Relaxed structures from a DFT study of As on Ga's site in GaAs (F-43m)

They can include metastable forms and reference structures, such as a clean host or a free molecule. Learned potentials proposed many of the starting structures, and made any amorphous part.

The perfect supercell (108 As and 108 Ga atoms), relaxed in HSE06:
216
Lattice="0 0 -17.0037 17.0042 0 0 0 -17.0043 0" pbc="T T T"
As 1.417 -15.587 -15.587
As 7.085 -15.587 -15.587
As 12.753 -15.587 -15.587
As 4.251 -12.753 -15.587
As 9.919 -12.753 -15.587
As 15.587 -12.753 -15.587
As 1.417 -9.919 -15.587
As 7.085 -9.919 -15.587
As 12.753 -9.919 -15.587
As 4.251 -7.085 -15.587
As 9.919 -7.085 -15.587
As 15.587 -7.085 -15.587
As 1.417 -4.251 -15.587
As 7.085 -4.251 -15.587
As 12.753 -4.251 -15.587
As 4.251 -1.417 -15.587
As 9.919 -1.417 -15.587
As 15.587 -1.417 -15.587
Ga 0 -14.17 -14.17
Ga 5.668 -14.17 -14.17
Ga 11.336 -14.17 -14.17
Ga 2.834 -11.336 -14.17
Ga 8.502 -11.336 -14.17
Ga 14.17 -11.336 -14.17
Ga 0 -8.502 -14.17
Ga 5.668 -8.502 -14.17
Ga 11.336 -8.502 -14.17
Ga 2.834 -5.668 -14.17
Ga 8.502 -5.668 -14.17
Ga 14.17 -5.668 -14.17
Ga 0 -2.834 -14.17
Ga 5.668 -2.834 -14.17
Ga 11.336 -2.834 -14.17
Ga 2.834 0 -14.17
Ga 8.502 0 -14.17
Ga 14.17 0 -14.17
As 4.251 -15.587 -12.753
As 9.919 -15.587 -12.753
As 15.587 -15.587 -12.753
As 1.417 -12.753 -12.753
As 7.085 -12.753 -12.753
As 12.753 -12.753 -12.753
As 4.251 -9.919 -12.753
As 9.919 -9.919 -12.753
As 15.587 -9.919 -12.753
As 1.417 -7.085 -12.753
As 7.085 -7.085 -12.753
As 12.753 -7.085 -12.753
As 4.251 -4.251 -12.753
As 9.919 -4.251 -12.753
As 15.587 -4.251 -12.753
As 1.417 -1.417 -12.753
As 7.085 -1.417 -12.753
As 12.753 -1.417 -12.753
Ga 2.834 -14.17 -11.336
Ga 8.502 -14.17 -11.336
Ga 14.17 -14.17 -11.336
Ga 0 -11.336 -11.336
Ga 5.668 -11.336 -11.336
Ga 11.336 -11.336 -11.336
Ga 2.834 -8.502 -11.336
Ga 8.502 -8.502 -11.336
Ga 14.17 -8.502 -11.336
Ga 0 -5.668 -11.336
Ga 5.668 -5.668 -11.336
Ga 11.336 -5.668 -11.336
Ga 2.834 -2.834 -11.336
Ga 8.502 -2.834 -11.336
Ga 14.17 -2.834 -11.336
Ga 0 0 -11.336
Ga 5.668 0 -11.336
Ga 11.336 0 -11.336
As 1.417 -15.587 -9.919
As 7.085 -15.587 -9.919
As 12.753 -15.587 -9.919
As 4.251 -12.753 -9.919
As 9.919 -12.753 -9.919
As 15.587 -12.753 -9.919
As 1.417 -9.919 -9.919
As 7.085 -9.919 -9.919
As 12.753 -9.919 -9.919
As 4.251 -7.085 -9.919
As 9.919 -7.085 -9.919
As 15.587 -7.085 -9.919
As 1.417 -4.251 -9.919
As 7.085 -4.251 -9.919
As 12.753 -4.251 -9.919
As 4.251 -1.417 -9.919
As 9.919 -1.417 -9.919
As 15.587 -1.417 -9.919
Ga 0 -14.17 -8.502
Ga 5.668 -14.17 -8.502
Ga 11.336 -14.17 -8.502
Ga 2.834 -11.336 -8.502
Ga 8.502 -11.336 -8.502
Ga 14.17 -11.336 -8.502
Ga 0 -8.502 -8.502
Ga 5.668 -8.502 -8.502
Ga 11.336 -8.502 -8.502
Ga 2.834 -5.668 -8.502
Ga 8.502 -5.668 -8.502
Ga 14.17 -5.668 -8.502
Ga 0 -2.834 -8.502
Ga 5.668 -2.834 -8.502
Ga 11.336 -2.834 -8.502
Ga 2.834 0 -8.502
Ga 8.502 0 -8.502
Ga 14.17 0 -8.502
As 4.251 -15.587 -7.085
As 9.919 -15.587 -7.085
As 15.587 -15.587 -7.085
As 1.417 -12.753 -7.085
As 7.085 -12.753 -7.085
As 12.753 -12.753 -7.085
As 4.251 -9.919 -7.085
As 9.919 -9.919 -7.085
As 15.587 -9.919 -7.085
As 1.417 -7.085 -7.085
As 7.085 -7.085 -7.085
As 12.753 -7.085 -7.085
As 4.251 -4.251 -7.085
As 9.919 -4.251 -7.085
As 15.587 -4.251 -7.085
As 1.417 -1.417 -7.085
As 7.085 -1.417 -7.085
As 12.753 -1.417 -7.085
Ga 2.834 -14.17 -5.668
Ga 8.502 -14.17 -5.668
Ga 14.17 -14.17 -5.668
Ga 0 -11.336 -5.668
Ga 5.668 -11.336 -5.668
Ga 11.336 -11.336 -5.668
Ga 2.834 -8.502 -5.668
Ga 8.502 -8.502 -5.668
Ga 14.17 -8.502 -5.668
Ga 0 -5.668 -5.668
Ga 5.668 -5.668 -5.668
Ga 11.336 -5.668 -5.668
Ga 2.834 -2.834 -5.668
Ga 8.502 -2.834 -5.668
Ga 14.17 -2.834 -5.668
Ga 0 0 -5.668
Ga 5.668 0 -5.668
Ga 11.336 0 -5.668
As 1.417 -15.587 -4.251
As 7.085 -15.587 -4.251
As 12.753 -15.587 -4.251
As 4.251 -12.753 -4.251
As 9.919 -12.753 -4.251
As 15.587 -12.753 -4.251
As 1.417 -9.919 -4.251
As 7.085 -9.919 -4.251
As 12.753 -9.919 -4.251
As 4.251 -7.085 -4.251
As 9.919 -7.085 -4.251
As 15.587 -7.085 -4.251
As 1.417 -4.251 -4.251
As 7.085 -4.251 -4.251
As 12.753 -4.251 -4.251
As 4.251 -1.417 -4.251
As 9.919 -1.417 -4.251
As 15.587 -1.417 -4.251
Ga 0 -14.17 -2.834
Ga 5.668 -14.17 -2.834
Ga 11.336 -14.17 -2.834
Ga 2.834 -11.336 -2.834
Ga 8.502 -11.336 -2.834
Ga 14.17 -11.336 -2.834
Ga 0 -8.502 -2.834
Ga 5.668 -8.502 -2.834
Ga 11.336 -8.502 -2.834
Ga 2.834 -5.668 -2.834
Ga 8.502 -5.668 -2.834
Ga 14.17 -5.668 -2.834
Ga 0 -2.834 -2.834
Ga 5.668 -2.834 -2.834
Ga 11.336 -2.834 -2.834
Ga 2.834 0 -2.834
Ga 8.502 0 -2.834
Ga 14.17 0 -2.834
As 4.251 -15.587 -1.417
As 9.919 -15.587 -1.417
As 15.587 -15.587 -1.417
As 1.417 -12.753 -1.417
As 7.085 -12.753 -1.417
As 12.753 -12.753 -1.417
As 4.251 -9.919 -1.417
As 9.919 -9.919 -1.417
As 15.587 -9.919 -1.417
As 1.417 -7.085 -1.417
As 7.085 -7.085 -1.417
As 12.753 -7.085 -1.417
As 4.251 -4.251 -1.417
As 9.919 -4.251 -1.417
As 15.587 -4.251 -1.417
As 1.417 -1.417 -1.417
As 7.085 -1.417 -1.417
As 12.753 -1.417 -1.417
Ga 2.834 -14.17 0
Ga 8.502 -14.17 0
Ga 14.17 -14.17 0
Ga 0 -11.336 0
Ga 5.668 -11.336 0
Ga 11.336 -11.336 0
Ga 2.834 -8.502 0
Ga 8.502 -8.502 0
Ga 14.17 -8.502 0
Ga 0 -5.668 0
Ga 5.668 -5.668 0
Ga 11.336 -5.668 0
Ga 2.834 -2.834 0
Ga 8.502 -2.834 0
Ga 14.17 -2.834 0
Ga 0 0 0
Ga 5.668 0 0
Ga 11.336 0 0

A periodic cell (109 As and 107 Ga atoms, charge +1, net moment 1 μB), relaxed in HSE06:
216
Lattice="0 0 -17.0037 17.0042 0 0 0 -17.0043 0" pbc="T T T"
Ga 14.149 -14.149 -16.967
Ga 11.334 -11.334 -17.001
Ga 5.672 -5.672 -17.001
Ga 2.856 -2.856 -16.977
As 0.004 -0.005 -16.999
As 7.087 -15.586 -15.586
As 12.736 -15.586 -15.583
As 9.916 -12.751 -15.587
As 4.257 -12.747 -15.582
As 15.585 -12.736 -15.583
As 1.418 -9.915 -15.586
As 7.086 -9.917 -15.586
As 12.75 -9.916 -15.587
As 4.252 -7.086 -15.587
As 9.917 -7.086 -15.586
As 15.585 -7.088 -15.586
As 1.417 -4.262 -15.587
As 7.086 -4.252 -15.587
As 12.746 -4.257 -15.582
As 4.262 -1.417 -15.587
As 9.915 -1.418 -15.586
As 1.465 -15.524 -15.539
As 15.524 -1.465 -15.538
Ga 5.673 -14.17 -14.169
Ga 11.325 -14.161 -14.161
Ga 2.835 -11.331 -14.169
Ga 8.501 -11.333 -14.168
Ga 14.161 -11.325 -14.161
Ga 0 -8.502 -14.167
Ga 5.67 -8.502 -14.168
Ga 11.333 -8.501 -14.168
Ga 2.841 -5.676 -14.163
Ga 8.502 -5.67 -14.168
Ga 14.169 -5.673 -14.169
Ga 5.676 -2.841 -14.163
Ga 11.33 -2.835 -14.169
Ga 8.502 0 -14.167
Ga 14.14 -16.973 -14.14
Ga 16.973 -14.14 -14.141
Ga 0.026 -2.856 -14.148
Ga 2.855 -0.026 -14.148
As 4.253 -15.583 -12.75
As 9.916 -15.587 -12.75
As 7.085 -12.752 -12.752
As 12.75 -12.75 -12.75
As 4.252 -9.918 -12.752
As 9.918 -9.918 -12.752
As 15.587 -9.916 -12.75
As 1.417 -7.086 -12.752
As 7.085 -7.085 -12.752
As 12.752 -7.085 -12.752
As 4.253 -4.253 -12.751
As 9.918 -4.252 -12.752
As 7.086 -1.417 -12.752
As 15.584 -15.585 -12.739
As 1.422 -12.747 -12.747
As 15.583 -4.254 -12.75
As 1.417 -1.417 -12.742
As 12.746 -1.422 -12.747
Ga 11.331 -17.002 -11.33
Ga 2.834 -14.17 -11.33
Ga 8.501 -14.169 -11.333
Ga 14.162 -14.162 -11.326
Ga 5.669 -11.336 -11.335
Ga 11.333 -11.333 -11.332
Ga 17.002 -11.331 -11.33
Ga 2.836 -8.502 -11.334
Ga 8.502 -8.502 -11.334
Ga 14.169 -8.501 -11.333
Ga 0.003 -5.672 -11.332
Ga 5.671 -5.671 -11.333
Ga 11.335 -5.669 -11.335
Ga 2.841 -2.841 -11.328
Ga 8.502 -2.836 -11.334
Ga 14.169 -2.835 -11.33
Ga 0 0 -11.323
Ga 5.672 -0.003 -11.332
As 1.418 -15.586 -9.916
As 7.086 -15.586 -9.918
As 12.75 -15.587 -9.917
As 4.252 -12.752 -9.919
As 9.918 -12.752 -9.918
As 15.586 -12.75 -9.917
As 1.418 -9.917 -9.918
As 7.085 -9.919 -9.919
As 12.752 -9.918 -9.918
As 4.252 -7.085 -9.919
As 9.919 -7.085 -9.919
As 15.586 -7.086 -9.918
As 1.417 -4.252 -9.918
As 7.085 -4.252 -9.919
As 12.752 -4.252 -9.919
As 4.252 -1.417 -9.918
As 9.917 -1.418 -9.918
As 15.585 -1.418 -9.916
Ga 0 -14.167 -8.502
Ga 5.671 -14.169 -8.503
Ga 11.334 -14.169 -8.5
Ga 2.836 -11.333 -8.503
Ga 8.502 -11.335 -8.502
Ga 14.169 -11.335 -8.5
Ga 0.001 -8.503 -8.501
Ga 5.669 -8.502 -8.502
Ga 11.335 -8.502 -8.502
Ga 2.836 -5.67 -8.502
Ga 8.502 -5.67 -8.502
Ga 14.169 -5.671 -8.502
Ga 0 -2.837 -8.502
Ga 5.67 -2.836 -8.502
Ga 11.333 -2.836 -8.503
Ga 2.837 0 -8.502
Ga 8.503 -0.001 -8.501
Ga 14.167 0 -8.502
As 4.254 -15.587 -7.088
As 9.919 -15.587 -7.085
As 15.585 -15.586 -7.089
As 1.417 -12.75 -7.088
As 7.086 -12.752 -7.086
As 12.753 -12.753 -7.084
As 4.252 -9.918 -7.086
As 9.919 -9.919 -7.085
As 15.586 -9.919 -7.085
As 1.418 -7.086 -7.087
As 7.085 -7.085 -7.085
As 12.752 -7.086 -7.086
As 4.252 -4.252 -7.086
As 9.918 -4.252 -7.086
As 15.587 -4.254 -7.088
As 1.418 -1.418 -7.089
As 7.086 -1.418 -7.087
As 12.75 -1.417 -7.088
Ga 2.843 -14.161 -5.679
Ga 8.504 -14.169 -5.669
Ga 14.171 -14.171 -5.672
Ga 0.003 -11.334 -5.67
Ga 5.672 -11.333 -5.671
Ga 11.336 -11.336 -5.668
Ga 2.836 -8.501 -5.671
Ga 8.502 -8.502 -5.669
Ga 14.169 -8.504 -5.669
Ga 5.669 -5.669 -5.669
Ga 11.333 -5.672 -5.671
Ga 17.002 -5.674 -5.673
Ga 2.834 -2.835 -5.674
Ga 8.501 -2.836 -5.671
Ga 14.161 -2.843 -5.679
Ga 0 0 -5.682
Ga 5.674 0.002 -5.673
Ga 11.334 -0.003 -5.67
As 1.42 -15.586 -4.268
As 7.087 -15.587 -4.254
As 12.753 -15.585 -4.251
As 4.253 -12.75 -4.254
As 9.92 -12.753 -4.251
As 15.584 -12.753 -4.251
As 1.417 -9.916 -4.254
As 7.086 -9.918 -4.252
As 12.753 -9.92 -4.251
As 4.252 -7.085 -4.252
As 9.918 -7.086 -4.252
As 15.586 -7.087 -4.254
As 1.422 -4.257 -4.257
As 7.085 -4.252 -4.252
As 12.75 -4.253 -4.254
As 4.257 -1.422 -4.257
As 9.916 -1.417 -4.254
As 15.585 -1.42 -4.268
Ga 2.863 -16.974 -2.864
Ga 0.036 -14.149 -2.855
Ga 16.973 -2.863 -2.864
Ga 14.149 -0.036 -2.855
Ga 5.678 -14.162 -2.842
Ga 11.332 -14.171 -2.833
Ga 2.843 -11.325 -2.843
Ga 8.504 -11.335 -2.835
Ga 14.171 -11.332 -2.833
Ga 0 -8.502 -2.837
Ga 5.671 -8.501 -2.836
Ga 11.334 -8.504 -2.835
Ga 2.834 -5.673 -2.834
Ga 8.501 -5.671 -2.836
Ga 14.162 -5.678 -2.842
Ga 5.673 -2.835 -2.835
Ga 11.325 -2.843 -2.843
Ga 8.501 0 -2.837
As 15.55 -15.55 -1.454
As 1.465 -1.465 -1.48
As 4.265 -15.585 -1.42
As 9.915 -15.586 -1.418
As 7.087 -12.75 -1.418
As 12.753 -12.753 -1.42
As 1.42 -12.737 -1.419
As 4.254 -9.916 -1.417
As 9.919 -9.92 -1.418
As 15.585 -9.915 -1.418
As 1.418 -7.088 -1.418
As 7.086 -7.086 -1.418
As 12.75 -7.087 -1.418
As 4.254 -4.254 -1.422
As 9.916 -4.254 -1.417
As 15.584 -4.265 -1.419
As 7.087 -1.418 -1.418
As 12.736 -1.42 -1.419
Ga 8.501 -14.167 0
Ga 2.863 -14.14 -0.031
Ga 0 -11.322 0
Ga 5.674 -11.331 -0.002
Ga 2.837 -8.502 0
Ga 8.503 -8.503 0.001
Ga 14.167 -8.502 0
Ga 0 -5.68 0
Ga 11.331 -5.674 -0.002
Ga 14.14 -2.863 -0.03
Ga 8.502 -2.837 0
Ga 5.68 0 0
Ga 11.322 0 0

A periodic cell (109 As and 107 Ga atoms, charge +2), relaxed in HSE06:
216
Lattice="0 0 -17.0037 17.0042 0 0 0 -17.0043 0" pbc="T T T"
Ga 11.338 -11.338 -16.998
Ga 8.502 -8.502 -17.002
Ga 5.666 -5.666 -16.997
Ga 14.142 -14.143 -16.946
Ga 2.861 -2.862 -16.941
As 1.428 -15.581 -15.575
As 7.091 -15.586 -15.585
As 12.727 -15.583 -15.584
As 4.241 -12.764 -15.581
As 9.915 -12.75 -15.587
As 15.583 -12.727 -15.584
As 1.419 -9.914 -15.585
As 7.081 -9.923 -15.588
As 12.75 -9.915 -15.587
As 4.255 -7.09 -15.586
As 9.923 -7.082 -15.588
As 15.586 -7.091 -15.585
As 1.422 -4.28 -15.581
As 7.09 -4.255 -15.586
As 12.764 -4.241 -15.581
As 4.279 -1.423 -15.581
As 9.914 -1.419 -15.585
As 15.582 -1.428 -15.575
Ga 5.675 -14.172 -14.171
Ga 11.319 -14.156 -14.154
Ga 2.833 -11.331 -14.171
Ga 8.5 -11.333 -14.167
Ga 14.155 -11.319 -14.154
Ga 0.001 -8.503 -14.165
Ga 5.673 -8.506 -14.167
Ga 11.333 -8.5 -14.167
Ga 2.851 -5.688 -14.152
Ga 8.506 -5.673 -14.167
Ga 14.172 -5.675 -14.171
Ga 5.688 -2.852 -14.152
Ga 11.331 -2.833 -14.171
Ga 8.503 -0.001 -14.165
Ga 14.146 -16.946 -14.145
Ga 16.945 -14.145 -14.144
Ga 0.062 -2.861 -14.142
Ga 2.861 -0.062 -14.142
As 4.241 -15.582 -12.763
As 1.423 -12.764 -12.763
As 7.083 -12.754 -12.753
As 4.251 -9.922 -12.753
As 9.918 -9.918 -12.753
As 7.087 -7.088 -12.752
As 12.754 -7.083 -12.753
As 9.922 -4.251 -12.753
As 15.582 -4.241 -12.762
As 12.764 -1.423 -12.763
As 9.916 -15.588 -12.75
As 15.584 -15.584 -12.726
As 12.749 -12.749 -12.748
As 15.588 -9.916 -12.75
As 1.417 -7.09 -12.749
As 4.257 -4.257 -12.746
As 1.422 -1.423 -12.724
As 7.09 -1.418 -12.749
Ga 11.339 -17 -11.339
Ga 2.833 -14.172 -11.329
Ga 8.5 -14.169 -11.332
Ga 14.155 -14.156 -11.318
Ga 5.669 -11.336 -11.334
Ga 11.331 -11.331 -11.33
Ga 17 -11.339 -11.338
Ga 2.837 -8.506 -11.331
Ga 8.503 -8.503 -11.333
Ga 14.169 -8.5 -11.332
Ga 0.007 -5.666 -11.337
Ga 5.675 -5.676 -11.328
Ga 11.336 -5.67 -11.334
Ga 2.851 -2.851 -11.315
Ga 8.506 -2.837 -11.331
Ga 14.172 -2.833 -11.329
Ga 0.001 -0.001 -11.313
Ga 5.666 -0.007 -11.337
As 1.419 -15.586 -9.913
As 7.081 -15.588 -9.923
As 12.75 -15.587 -9.916
As 4.25 -12.754 -9.921
As 9.917 -12.752 -9.918
As 15.587 -12.75 -9.916
As 1.416 -9.924 -9.922
As 7.085 -9.92 -9.919
As 12.752 -9.917 -9.918
As 4.252 -7.088 -9.916
As 9.919 -7.085 -9.919
As 15.588 -7.081 -9.923
As 1.417 -4.255 -9.914
As 7.087 -4.252 -9.916
As 12.754 -4.251 -9.92
As 4.255 -1.418 -9.914
As 9.923 -1.416 -9.922
As 15.586 -1.419 -9.913
Ga 0 -14.166 -8.502
Ga 5.671 -14.169 -8.504
Ga 11.332 -14.169 -8.5
Ga 2.836 -11.333 -8.504
Ga 8.502 -11.334 -8.502
Ga 14.169 -11.332 -8.5
Ga 0.002 -8.502 -8.502
Ga 5.671 -8.503 -8.501
Ga 11.334 -8.502 -8.502
Ga 2.837 -5.673 -8.498
Ga 8.503 -5.671 -8.501
Ga 14.169 -5.671 -8.504
Ga 0.001 -2.839 -8.501
Ga 5.673 -2.837 -8.498
Ga 11.333 -2.836 -8.504
Ga 2.839 -0.001 -8.501
Ga 8.502 -0.002 -8.502
Ga 14.166 0 -8.502
As 4.254 -15.588 -7.088
As 9.921 -15.587 -7.082
As 15.585 -15.585 -7.091
As 1.416 -12.75 -7.088
As 7.086 -12.752 -7.087
As 12.752 -12.752 -7.085
As 4.251 -9.918 -7.086
As 9.918 -9.919 -7.085
As 15.587 -9.922 -7.082
As 1.416 -7.082 -7.08
As 7.085 -7.085 -7.084
As 12.752 -7.086 -7.087
As 4.251 -4.251 -7.082
As 9.918 -4.251 -7.086
As 15.588 -4.254 -7.088
As 1.419 -1.419 -7.089
As 7.081 -1.416 -7.08
As 12.75 -1.417 -7.088
Ga 5.665 -17 -5.665
Ga 2.849 -14.156 -5.685
Ga 8.504 -14.169 -5.671
Ga 14.17 -14.171 -5.676
Ga 0.005 -11.338 -5.666
Ga 5.674 -11.331 -5.673
Ga 11.334 -11.335 -5.669
Ga 2.836 -8.5 -5.671
Ga 8.502 -8.502 -5.669
Ga 14.169 -8.504 -5.671
Ga 5.67 -5.67 -5.668
Ga 11.331 -5.674 -5.673
Ga 17 -5.665 -5.665
Ga 2.833 -2.833 -5.673
Ga 8.5 -2.836 -5.671
Ga 14.155 -2.849 -5.685
Ga 0 0 -5.691
Ga 11.338 -0.005 -5.666
As 1.42 -15.583 -4.276
As 7.088 -15.587 -4.254
As 9.919 -12.752 -4.252
As 4.255 -12.749 -4.255
As 1.416 -9.915 -4.254
As 7.086 -9.917 -4.251
As 12.752 -9.919 -4.252
As 4.251 -7.083 -4.25
As 9.917 -7.086 -4.251
As 15.587 -7.088 -4.254
As 7.083 -4.251 -4.25
As 12.749 -4.255 -4.255
As 9.915 -1.417 -4.254
As 15.583 -1.42 -4.276
As 12.761 -15.579 -4.243
As 15.579 -12.761 -4.243
As 1.423 -4.241 -4.24
As 4.241 -1.422 -4.24
Ga 2.859 -16.946 -2.858
Ga 0.057 -14.143 -2.861
Ga 16.946 -2.859 -2.858
Ga 14.143 -0.057 -2.861
Ga 5.686 -14.155 -2.849
Ga 11.328 -14.171 -2.833
Ga 2.849 -11.319 -2.848
Ga 8.504 -11.332 -2.836
Ga 14.171 -11.328 -2.833
Ga 0 -8.502 -2.838
Ga 5.671 -8.5 -2.835
Ga 11.332 -8.504 -2.835
Ga 2.833 -5.675 -2.832
Ga 8.5 -5.671 -2.835
Ga 14.155 -5.686 -2.848
Ga 5.675 -2.833 -2.832
Ga 11.319 -2.849 -2.848
Ga 8.502 0 -2.838
As 4.277 -15.584 -1.42
As 9.913 -15.585 -1.419
As 15.573 -15.573 -1.431
As 7.088 -12.75 -1.417
As 12.761 -12.761 -1.425
As 1.42 -12.728 -1.421
As 4.254 -9.916 -1.416
As 9.921 -9.922 -1.417
As 15.585 -9.913 -1.419
As 1.419 -7.091 -1.418
As 7.081 -7.081 -1.416
As 12.75 -7.088 -1.417
As 9.916 -4.254 -1.416
As 15.583 -4.277 -1.42
As 4.241 -4.241 -1.422
As 1.429 -1.429 -1.423
As 7.091 -1.419 -1.418
As 12.727 -1.42 -1.421
Ga 2.858 -14.146 -0.058
Ga 14.146 -2.859 -0.058
As 17.002 -17.002 -0.003
Ga 8.502 -14.166 0.001
Ga 0 -11.313 0
Ga 5.665 -11.339 -0.004
Ga 2.839 -8.503 0.001
Ga 14.166 -8.502 0.001
Ga 0.001 -5.691 0.001
Ga 11.339 -5.665 -0.004
Ga 8.503 -2.839 0.001
Ga 5.691 -0.001 0.001
Ga 11.313 0 0

A periodic cell (109 As and 107 Ga atoms, charge +2), relaxed in HSE06:
216
Lattice="0 0 -17.0037 17.0042 0 0 0 -17.0043 0" pbc="T T T"
Ga 11.338 -11.338 -16.999
Ga 5.666 -5.666 -16.997
Ga 14.142 -14.142 -16.947
Ga 2.862 -2.861 -16.942
As 1.428 -15.581 -15.576
As 7.091 -15.586 -15.585
As 12.727 -15.583 -15.585
As 4.241 -12.764 -15.581
As 9.915 -12.75 -15.588
As 15.583 -12.727 -15.585
As 1.419 -9.914 -15.585
As 7.081 -9.923 -15.588
As 12.75 -9.915 -15.588
As 4.255 -7.09 -15.587
As 9.923 -7.081 -15.588
As 15.586 -7.091 -15.585
As 1.422 -4.279 -15.582
As 7.09 -4.255 -15.587
As 12.764 -4.241 -15.581
As 4.279 -1.422 -15.582
As 9.914 -1.419 -15.585
As 15.581 -1.428 -15.576
Ga 5.675 -14.172 -14.172
Ga 11.319 -14.155 -14.155
Ga 2.833 -11.331 -14.171
Ga 8.5 -11.333 -14.168
Ga 14.155 -11.318 -14.155
Ga 0.001 -8.503 -14.165
Ga 5.673 -8.506 -14.167
Ga 11.333 -8.5 -14.168
Ga 2.851 -5.688 -14.153
Ga 8.506 -5.673 -14.167
Ga 14.172 -5.675 -14.171
Ga 5.688 -2.851 -14.153
Ga 11.331 -2.833 -14.171
Ga 8.503 0 -14.165
Ga 14.145 -16.946 -14.145
Ga 16.946 -14.145 -14.145
Ga 0.062 -2.862 -14.142
Ga 2.861 -0.062 -14.143
As 4.241 -15.581 -12.763
As 9.916 -15.587 -12.75
As 1.423 -12.764 -12.763
As 7.083 -12.753 -12.754
As 4.251 -9.921 -12.753
As 9.917 -9.917 -12.753
As 15.587 -9.916 -12.75
As 7.087 -7.087 -12.752
As 12.753 -7.083 -12.754
As 9.921 -4.251 -12.753
As 15.581 -4.241 -12.763
As 12.764 -1.423 -12.763
As 15.584 -15.584 -12.727
As 12.748 -12.748 -12.749
As 1.417 -7.09 -12.749
As 4.257 -4.257 -12.747
As 1.422 -1.422 -12.725
As 7.09 -1.417 -12.749
Ga 11.339 -17 -11.339
Ga 2.833 -14.172 -11.329
Ga 8.5 -14.169 -11.333
Ga 14.155 -14.155 -11.318
Ga 5.669 -11.336 -11.335
Ga 11.331 -11.33 -11.331
Ga 17 -11.339 -11.339
Ga 2.837 -8.506 -11.331
Ga 8.503 -8.503 -11.333
Ga 14.169 -8.5 -11.333
Ga 0.007 -5.666 -11.338
Ga 5.675 -5.675 -11.329
Ga 11.336 -5.669 -11.335
Ga 2.851 -2.851 -11.316
Ga 8.506 -2.837 -11.331
Ga 14.172 -2.833 -11.329
Ga 0 0 -11.313
Ga 5.666 -0.006 -11.338
As 1.419 -15.586 -9.913
As 7.081 -15.588 -9.923
As 12.75 -15.587 -9.916
As 4.25 -12.754 -9.921
As 9.917 -12.752 -9.918
As 15.587 -12.75 -9.916
As 1.416 -9.923 -9.923
As 7.085 -9.919 -9.92
As 12.752 -9.917 -9.918
As 4.252 -7.087 -9.917
As 9.919 -7.085 -9.92
As 15.588 -7.081 -9.923
As 1.417 -4.255 -9.915
As 7.087 -4.252 -9.917
As 12.754 -4.25 -9.921
As 4.255 -1.417 -9.914
As 9.923 -1.416 -9.923
As 15.586 -1.419 -9.913
Ga 0 -14.166 -8.502
Ga 5.671 -14.169 -8.504
Ga 11.332 -14.168 -8.501
Ga 2.836 -11.333 -8.504
Ga 8.502 -11.334 -8.502
Ga 14.168 -11.332 -8.501
Ga 0.002 -8.502 -8.502
Ga 5.671 -8.503 -8.501
Ga 11.334 -8.502 -8.502
Ga 2.837 -5.673 -8.498
Ga 8.503 -5.671 -8.501
Ga 14.169 -5.671 -8.504
Ga 0.001 -2.839 -8.501
Ga 5.673 -2.837 -8.498
Ga 11.333 -2.836 -8.504
Ga 2.839 -0.001 -8.501
Ga 8.502 -0.001 -8.502
Ga 14.166 0 -8.502
As 4.254 -15.587 -7.088
As 9.921 -15.587 -7.083
As 15.585 -15.585 -7.091
As 7.086 -12.752 -7.087
As 12.752 -12.752 -7.085
As 1.416 -12.75 -7.089
As 4.251 -9.917 -7.087
As 9.918 -9.918 -7.086
As 15.587 -9.921 -7.083
As 1.416 -7.081 -7.081
As 7.085 -7.085 -7.085
As 12.752 -7.086 -7.087
As 4.251 -4.251 -7.083
As 9.917 -4.251 -7.087
As 15.587 -4.254 -7.088
As 1.419 -1.419 -7.09
As 7.081 -1.416 -7.081
As 12.75 -1.416 -7.089
Ga 5.665 -17 -5.665
Ga 2.849 -14.155 -5.686
Ga 8.504 -14.168 -5.672
Ga 14.171 -14.171 -5.677
Ga 0.005 -11.338 -5.667
Ga 5.673 -11.331 -5.674
Ga 11.335 -11.334 -5.67
Ga 2.836 -8.5 -5.671
Ga 8.502 -8.502 -5.67
Ga 14.168 -8.503 -5.672
Ga 5.669 -5.669 -5.668
Ga 11.331 -5.673 -5.674
Ga 17 -5.665 -5.665
Ga 2.833 -2.833 -5.674
Ga 8.5 -2.836 -5.671
Ga 14.155 -2.849 -5.686
Ga 0 0.001 -5.691
Ga 11.338 -0.005 -5.667
As 1.42 -15.583 -4.277
As 7.088 -15.587 -4.255
As 9.919 -12.752 -4.252
As 4.255 -12.748 -4.256
As 1.416 -9.915 -4.255
As 7.086 -9.917 -4.252
As 12.752 -9.919 -4.252
As 4.251 -7.083 -4.251
As 9.917 -7.086 -4.252
As 15.587 -7.088 -4.255
As 7.083 -4.25 -4.251
As 12.748 -4.255 -4.256
As 9.915 -1.416 -4.254
As 15.583 -1.419 -4.277
As 12.761 -15.579 -4.244
As 15.579 -12.76 -4.244
As 1.423 -4.241 -4.241
As 4.241 -1.423 -4.24
Ga 2.859 -16.946 -2.859
Ga 0.057 -14.143 -2.862
Ga 16.946 -2.859 -2.859
Ga 14.143 -0.057 -2.862
Ga 5.686 -14.155 -2.849
Ga 11.328 -14.17 -2.834
Ga 2.849 -11.319 -2.849
Ga 8.504 -11.332 -2.836
Ga 14.171 -11.328 -2.834
Ga 0 -8.502 -2.839
Ga 5.671 -8.5 -2.835
Ga 11.332 -8.503 -2.836
Ga 2.833 -5.675 -2.832
Ga 8.5 -5.671 -2.835
Ga 14.155 -5.686 -2.849
Ga 5.675 -2.832 -2.832
Ga 11.319 -2.849 -2.849
Ga 8.502 0 -2.839
As 4.277 -15.584 -1.421
As 9.913 -15.585 -1.42
As 15.573 -15.573 -1.432
As 12.76 -12.76 -1.426
As 1.42 -12.727 -1.421
As 7.088 -12.75 -1.417
As 4.254 -9.916 -1.417
As 9.921 -9.921 -1.417
As 15.585 -9.913 -1.42
As 1.419 -7.091 -1.419
As 7.081 -7.081 -1.417
As 12.75 -7.088 -1.417
As 9.916 -4.254 -1.417
As 15.584 -4.277 -1.421
As 4.241 -4.241 -1.423
As 1.428 -1.428 -1.424
As 7.091 -1.419 -1.419
As 12.727 -1.42 -1.421
Ga 2.859 -14.146 -0.058
Ga 14.146 -2.859 -0.058
As 17.002 -17.002 -0.003
Ga 8.502 -14.166 0
Ga 0 -11.313 -0.001
Ga 5.665 -11.339 -0.004
Ga 2.839 -8.503 0
Ga 8.502 -8.502 0.001
Ga 14.166 -8.502 0
Ga 0 -5.691 0
Ga 11.339 -5.665 -0.004
Ga 8.503 -2.839 0
Ga 5.691 0 0
Ga 11.313 0 -0.001
